Relaxed structures from a DFT study of interstitial H in amorphous In-Ga oxide (In:Ga = 1:1)

They can include metastable forms and reference structures, such as a clean host or a free molecule. Learned potentials proposed many of the starting structures, and made any amorphous part.

A periodic cell (Ga36HIn36O108, charge -1), relaxed in r2SCAN:
181
Lattice="13.2129 0 0 0 13.2129 0 0 0 13.2129" pbc="T T T"
O 2.761 7.903 0.016
O 1.953 11.023 0.079
O 5.745 0.198 0.186
Ga 13.141 5.249 0.151
In 8.074 8.365 0.186
O 8.931 12.07 0.233
O 12.911 3.449 0.265
In 4.663 2.121 0.499
Ga 12.641 0.029 0.57
O 2.772 0.938 0.609
O 6.302 3.627 0.577
O 9.987 7.598 0.803
O 11.158 1.148 0.873
In 13.16 10.199 0.918
Ga 2.838 6.348 0.978
In 3.155 9.615 1.139
O 6.636 7.223 1.184
In 9.963 5.549 1.321
O 1.153 5.795 1.467
Ga 2.37 12.506 1.472
O 3.506 3.501 1.67
Ga 6.659 0.242 1.778
O 8.221 1.358 1.758
O 8.732 9.611 1.876
Ga 8.885 11.42 1.925
O 0.495 12.182 1.876
In 11.879 2.855 2.044
O 4.408 6.038 1.96
O 0.184 1.421 2.078
O 3.773 11.48 2.095
O 1.314 9.222 2.228
In 2.047 2.292 2.391
In 7.345 3.299 2.4
O 8.263 5.159 2.421
Ga 10.182 8.591 2.402
O 11.688 9.622 2.51
O 5.521 1.45 2.592
O 11.47 4.856 2.552
Ga 5.507 7.441 2.635
O 4.436 8.887 2.586
O 7.288 12.058 2.759
O 10.169 12.238 3.006
Ga 4.133 4.366 3.24
O 2.45 0.387 3.346
Ga 1.008 5.389 3.255
O 0.62 3.605 3.48
O 9.9 7.233 3.567
In 0.332 0.196 3.746
In 9.294 0.827 3.662
O 10.904 2.143 3.747
O 5.913 4.206 3.689
In 4.811 10.656 3.665
O 2.74 5.452 3.913
O 0.007 6.616 4.113
In 0.642 8.637 4.064
O 8.323 2.703 4.238
In 8.074 6.238 4.218
In 11.259 10.821 4.229
In 4.321 0.986 4.326
O 3.414 2.887 4.314
O 6.198 7.17 4.308
O 6.604 9.799 4.284
In 11.319 5.996 4.609
O 9.383 10.367 4.898
In 7.522 11.498 4.974
O 12.722 12.069 5.017
O 5.154 12.405 5.042
Ga 10.197 3.207 5.142
O 9.538 4.982 5.18
O 2.337 7.671 5.164
O 12.146 9.129 5.212
Ga 0.338 3.31 5.315
O 8.393 0.042 5.402
O 1.451 10.143 5.387
O 0.208 1.477 5.52
In 6.761 3.411 5.454
O 4.349 10.01 5.629
O 11.938 4.109 5.687
Ga 6.389 8.586 5.708
Ga 2.726 5.946 5.765
O 8.224 7.779 5.997
H 1.648 1.405 6.083
O 5.192 2.134 6.086
Ga 2.836 9.145 6.07
O 1.748 4.14 6.248
Ga 3.531 3.158 6.309
O 4.342 5.016 6.254
O 7.219 5.285 6.318
O 10.253 1.796 6.391
Ga 9.023 9.399 6.389
Ga 0.787 11.521 6.36
O 2.572 1.458 6.469
O 11.066 6.878 6.598
Ga 4.341 11.7 6.672
O 7.39 10.212 6.817
Ga 11.859 8.485 6.904
O 2.494 12.06 6.917
O 7.576 2.258 7.025
Ga 8.868 0.683 7.149
O 5.416 7.755 7.149
Ga 5.707 5.9 7.211
In 9.153 6.213 7.22
In 12.021 0.911 7.251
O 10.456 9.581 7.535
O 2.364 6.358 7.577
Ga 5.991 1.265 7.669
O 13.056 12.304 7.706
O 4.575 0.109 7.817
O 10.275 12.731 7.829
O 2.877 8.983 7.886
Ga 2.772 0.393 8.003
O 9.822 4.436 8.027
In 11.828 3.816 8.063
O 13.174 8.699 8.142
O 4.938 10.772 8.141
O 7.31 13.086 8.084
O 3.551 3.155 8.284
Ga 1.55 7.781 8.366
In 1.985 4.511 8.501
In 8.108 3.451 8.647
Ga 4.651 9.007 8.589
O 0.085 5.258 8.748
Ga 10.354 11.098 8.665
In 6.873 11.084 8.814
O 6.253 5.084 8.852
O 8.349 6.951 9.043
O 9.078 1.619 9.094
O 6.254 2.197 9.352
O 1.851 0.406 9.542
O 8.801 10.555 9.507
O 12.189 0.998 9.625
O 6.279 9.067 9.627
In 0.094 12.43 9.847
In 4.883 3.716 9.929
Ga 10.455 1.028 10.111
O 11.585 10.965 10.068
O 3.224 5.137 10.18
O 1.298 7.518 10.174
In 7.523 0.636 10.287
Ga 7.45 5.865 10.336
O 1.073 10.684 10.339
Ga 12.915 5.917 10.443
In 8.392 8.642 10.354
O 3.789 9.044 10.381
In 12.905 9.126 10.411
O 8.569 4.258 10.56
O 11.782 4.33 10.648
O 11.734 7.338 10.584
O 6.461 12.161 10.691
O 1.432 2.898 10.941
O 9.545 12.978 11.07
In 3.097 7.124 11.248
In 2.831 10.747 11.34
O 6.249 4.691 11.438
Ga 5.544 9.046 11.435
O 3.695 12.645 11.396
In 2.408 1.054 11.547
Ga 10.19 4.097 11.493
O 10.583 2.221 11.581
In 12.72 2.466 11.579
O 3.926 2.706 11.743
Ga 2.497 4.203 11.676
O 8.087 6.915 11.723
O 5.168 7.251 11.729
O 0.945 5.485 11.832
O 9.921 9.105 11.839
In 10.242 11.163 11.94
O 7.748 1.788 12.028
O 7.227 9.572 12.017
Ga 5.327 12.134 12.127
O 0.316 0.549 12.16
Ga 7.538 3.581 12.284
Ga 11.18 7.758 12.404
O 4.677 10.392 12.528
O 12.673 8.86 12.585
O 3.471 5.328 12.785
O 11.502 5.937 12.962
In 9.371 0.916 13.086
O 9.204 4.133 13.086
In 5.616 5.785 13.185
O 11.888 11.631 13.16

A periodic cell (Ga36HIn36O108, charge -1), relaxed in HSE06:
181
Lattice="13.2129 0 0 0 13.2129 0 0 0 13.2129" pbc="T T T"
O 2.751 7.895 0.046
O 1.955 10.991 0.097
O 5.742 0.207 0.174
Ga 13.16 5.245 0.16
In 8.055 8.35 0.166
O 8.938 12.051 0.249
O 12.893 3.456 0.281
In 4.659 2.123 0.488
Ga 12.642 0.042 0.583
O 2.78 0.936 0.618
O 6.301 3.61 0.575
O 9.946 7.588 0.786
O 11.151 1.155 0.877
In 13.144 10.215 0.933
Ga 2.85 6.327 0.979
O 6.651 7.176 1.152
In 3.115 9.593 1.191
In 9.986 5.542 1.312
O 1.173 5.778 1.476
Ga 2.37 12.501 1.459
O 3.508 3.481 1.683
Ga 6.646 0.229 1.773
O 8.21 1.332 1.77
O 8.687 9.586 1.873
Ga 8.841 11.396 1.937
O 0.506 12.197 1.87
O 4.416 6.034 1.958
O 0.177 1.422 2.101
In 11.876 2.848 2.054
O 3.742 11.463 2.108
O 1.278 9.252 2.281
In 2.046 2.278 2.381
In 7.332 3.276 2.4
O 8.296 5.104 2.405
Ga 10.148 8.58 2.383
O 4.513 8.91 2.54
O 11.627 9.645 2.461
O 5.519 1.448 2.576
O 11.458 4.833 2.566
Ga 5.531 7.429 2.6
O 7.225 12.017 2.748
O 10.115 12.229 3.013
Ga 4.139 4.347 3.245
Ga 1.024 5.371 3.258
O 2.461 0.406 3.353
O 0.642 3.593 3.485
O 9.914 7.201 3.536
In 4.841 10.68 3.641
In 9.287 0.827 3.668
O 10.884 2.138 3.74
O 5.916 4.183 3.694
In 0.36 0.2 3.756
O 2.752 5.434 3.909
O 0.027 6.589 4.13
In 0.637 8.61 4.102
O 8.31 2.696 4.237
In 8.121 6.185 4.177
O 6.285 7.154 4.245
In 11.251 10.811 4.194
In 4.344 1.005 4.31
O 3.43 2.882 4.332
O 6.566 9.803 4.37
In 11.332 5.996 4.614
O 9.383 10.357 4.867
In 7.531 11.491 5.003
O 12.76 12.017 4.952
O 5.18 12.449 5.026
Ga 10.208 3.199 5.139
O 2.407 7.681 5.103
O 12.072 9.062 5.146
O 9.556 4.974 5.183
Ga 0.349 3.301 5.315
O 8.401 0.031 5.4
O 0.206 1.47 5.516
In 6.772 3.407 5.461
O 4.18 10.152 5.539
O 1.292 10.004 5.595
O 11.947 4.102 5.678
Ga 2.729 5.958 5.747
Ga 6.48 8.494 5.678
O 8.275 7.786 5.994
H 1.636 1.425 6.112
O 5.197 2.155 6.103
Ga 2.825 9.136 6.076
O 1.751 4.146 6.242
Ga 3.533 3.169 6.317
O 4.332 5.045 6.273
O 7.227 5.281 6.314
O 10.242 1.79 6.386
Ga 9.06 9.419 6.383
Ga 0.761 11.539 6.366
O 2.539 1.503 6.523
O 11.076 6.876 6.6
Ga 4.316 11.735 6.63
O 7.474 10.263 6.84
Ga 11.874 8.491 6.882
O 2.464 12.098 6.886
O 7.579 2.261 7.032
Ga 8.867 0.675 7.147
O 5.451 7.765 7.1
Ga 5.72 5.904 7.206
In 9.172 6.214 7.22
In 12.018 0.976 7.295
O 2.277 6.383 7.53
O 10.497 9.616 7.509
Ga 5.983 1.272 7.678
O 13.029 12.354 7.686
O 4.556 0.12 7.805
O 2.922 8.947 7.883
O 10.268 12.752 7.874
Ga 2.756 0.394 8.008
In 11.835 3.807 8.042
O 9.838 4.443 8.03
O 4.981 10.776 8.054
O 7.304 13.107 8.087
O 13.158 8.684 8.158
O 3.559 3.207 8.29
Ga 1.55 7.812 8.381
In 2.002 4.554 8.483
In 8.14 3.432 8.637
Ga 4.669 9.045 8.584
Ga 10.353 11.1 8.675
O 0.085 5.199 8.793
In 6.888 11.101 8.795
O 6.247 5.112 8.857
O 8.366 6.96 9.024
O 9.079 1.613 9.121
O 6.253 2.212 9.351
O 8.8 10.537 9.493
O 1.847 0.392 9.55
O 6.271 9.09 9.618
O 12.193 0.964 9.678
In 0.097 12.409 9.807
In 4.89 3.735 9.924
Ga 10.454 0.987 10.122
O 11.592 10.96 10.066
O 3.224 5.157 10.178
O 1.318 7.538 10.182
In 7.519 0.655 10.292
Ga 7.464 5.862 10.305
In 8.388 8.648 10.349
O 3.786 9.073 10.381
In 12.908 9.127 10.424
O 1.073 10.686 10.351
O 8.558 4.25 10.532
Ga 12.9 5.891 10.468
O 11.761 7.337 10.611
O 11.776 4.327 10.71
O 6.445 12.192 10.665
O 1.424 2.89 10.985
O 9.54 12.954 11.092
In 3.091 7.151 11.262
O 6.259 4.692 11.438
Ga 5.536 9.065 11.428
In 2.824 10.75 11.365
O 3.667 12.652 11.412
Ga 10.163 4.043 11.466
In 2.393 1.06 11.552
O 10.584 2.194 11.583
In 12.714 2.459 11.61
O 3.927 2.711 11.736
Ga 2.501 4.209 11.659
O 8.059 6.934 11.679
O 5.138 7.278 11.745
O 0.951 5.483 11.836
O 9.929 9.111 11.829
O 7.776 1.792 12.032
O 7.227 9.561 12.006
In 10.259 11.155 11.963
Ga 5.317 12.153 12.106
O 0.33 0.579 12.209
Ga 7.533 3.58 12.294
Ga 11.191 7.775 12.42
O 4.687 10.419 12.505
O 12.664 8.9 12.589
O 3.477 5.323 12.78
O 11.554 5.999 13.033
In 9.37 0.884 13.099
O 9.202 4.165 13.055
In 5.606 5.786 13.154
O 11.891 11.647 13.17

A periodic cell (Ga36In36O108), relaxed in r2SCAN:
180
Lattice="13.2129 0 0 0 13.2129 0 0 0 13.2129" pbc="T T T"
In 5.652 5.808 -0.001
O 2.783 7.899 0.053
O 1.948 11.037 0.075
O 5.745 0.234 0.182
In 8.043 8.396 0.221
O 8.969 12.105 0.195
Ga 0.003 5.338 0.266
O 13.021 3.533 0.409
In 4.637 2.122 0.539
Ga 12.661 0.085 0.557
O 2.741 0.961 0.59
O 6.32 3.638 0.588
O 11.189 1.25 0.817
O 9.938 7.622 0.814
In 13.154 10.249 0.93
Ga 2.879 6.353 1.03
O 6.621 7.259 1.236
In 3.12 9.627 1.157
In 9.966 5.562 1.265
Ga 2.374 12.533 1.466
O 1.213 5.832 1.593
O 8.214 1.407 1.737
O 3.491 3.539 1.668
Ga 6.625 0.295 1.802
O 8.732 9.659 1.882
Ga 8.917 11.464 1.891
O 0.495 12.209 1.867
O 4.431 6.037 2.018
O 0.177 1.43 2.108
In 11.892 2.867 2.112
O 3.764 11.484 2.091
O 1.278 9.221 2.227
In 2.051 2.311 2.396
In 7.359 3.328 2.414
O 8.299 5.183 2.426
Ga 10.152 8.607 2.409
O 11.683 9.604 2.525
O 5.464 1.451 2.638
O 11.428 4.857 2.566
O 4.347 8.876 2.646
Ga 5.478 7.475 2.679
O 7.363 12.147 2.756
O 10.212 12.259 2.983
O 2.428 0.389 3.322
Ga 4.162 4.38 3.255
Ga 1.058 5.356 3.368
In 9.258 0.826 3.609
O 0.623 3.575 3.584
O 9.873 7.281 3.619
O 5.958 4.269 3.702
In 4.766 10.664 3.683
In 0.352 0.193 3.773
O 10.879 2.139 3.779
O 2.777 5.461 3.998
In 0.639 8.596 4.059
In 8.029 6.255 4.223
O 13.194 6.574 4.167
O 6.607 9.846 4.218
In 11.253 10.806 4.219
O 8.339 2.717 4.261
O 3.449 2.939 4.295
O 6.162 7.222 4.355
In 4.175 0.97 4.476
In 11.277 5.942 4.47
O 9.383 10.409 4.915
In 7.512 11.532 4.94
O 12.714 12.045 5.027
O 5.093 12.362 5.071
Ga 10.157 3.152 5.19
O 9.576 4.967 5.204
O 1.577 10.14 5.25
O 2.235 7.61 5.277
O 12.167 9.112 5.252
O 8.367 0.087 5.371
Ga 0.421 3.152 5.415
O 13.203 1.392 5.548
In 6.752 3.404 5.455
Ga 6.253 8.694 5.708
O 4.454 9.866 5.658
O 12.014 4.059 5.789
Ga 2.722 5.902 5.854
O 8.227 7.79 5.976
O 5.237 2.143 6.115
Ga 2.87 9.094 6.064
O 2.651 1.448 6.259
Ga 3.522 3.104 6.335
O 4.329 4.973 6.33
O 7.196 5.308 6.295
Ga 0.863 11.425 6.3
O 1.718 4.112 6.358
Ga 8.976 9.421 6.373
O 10.295 1.798 6.488
O 11.147 6.743 6.735
Ga 4.344 11.709 6.73
O 7.33 10.207 6.786
In 11.891 0.458 6.943
Ga 11.861 8.463 6.926
O 2.501 12.047 6.901
O 7.606 2.281 7.03
Ga 8.838 0.682 7.133
Ga 5.687 5.893 7.239
In 8.969 6.278 7.229
O 5.408 7.739 7.204
O 10.402 9.458 7.553
O 12.982 11.966 7.634
O 10.166 12.527 7.593
Ga 5.987 1.262 7.688
In 11.741 4.907 7.68
O 2.378 6.312 7.672
O 4.573 0.104 7.841
Ga 2.758 0.528 7.835
O 2.861 8.985 7.888
O 9.784 4.544 8.047
O 7.304 13.083 8.073
O 13.165 8.623 8.175
O 4.922 10.751 8.167
O 3.554 3.065 8.346
Ga 1.574 7.768 8.408
In 2.036 4.453 8.595
Ga 4.641 8.985 8.618
Ga 10.343 11.025 8.634
In 8.127 3.42 8.667
In 6.856 11.088 8.819
O 6.285 5.064 8.855
O 0.129 5.236 8.862
O 12.134 0.924 9.136
O 9.113 1.58 9.052
O 8.317 6.987 9.087
O 1.838 0.464 9.414
O 6.296 2.184 9.371
O 8.785 10.558 9.499
O 6.271 9.088 9.656
In 0.129 12.445 9.667
Ga 10.568 1.059 10.011
In 4.92 3.689 9.95
O 11.584 10.981 10.027
O 3.276 5.138 10.22
O 1.294 7.497 10.22
In 7.597 0.614 10.28
O 1.071 10.724 10.319
Ga 7.442 5.878 10.366
In 8.379 8.669 10.4
O 3.766 9.029 10.395
In 12.9 9.172 10.412
O 8.579 4.27 10.536
Ga 12.998 5.995 10.575
O 11.752 7.366 10.619
O 6.477 12.183 10.696
O 11.854 4.461 10.847
O 1.444 2.977 10.903
O 9.651 13.024 11.024
In 3.12 7.124 11.293
In 2.823 10.768 11.335
Ga 10.194 4.084 11.423
O 3.674 12.678 11.369
In 2.387 1.08 11.454
O 10.7 2.241 11.457
O 6.271 4.692 11.455
Ga 5.537 9.075 11.453
In 12.778 2.64 11.736
Ga 2.565 4.208 11.728
O 3.923 2.711 11.761
O 8.087 6.916 11.765
O 5.197 7.272 11.753
O 9.933 9.145 11.843
O 1.029 5.517 11.935
In 10.29 11.199 11.914
O 7.82 1.807 11.997
O 7.223 9.597 12.042
O 0.282 0.655 12.108
Ga 5.313 12.184 12.111
Ga 7.55 3.581 12.307
Ga 11.194 7.821 12.438
O 4.669 10.437 12.504
O 12.675 8.941 12.577
O 3.53 5.349 12.827
In 9.41 0.937 13.057
O 9.257 4.122 13.051
O 11.615 6.081 13.113
O 11.901 11.694 13.161
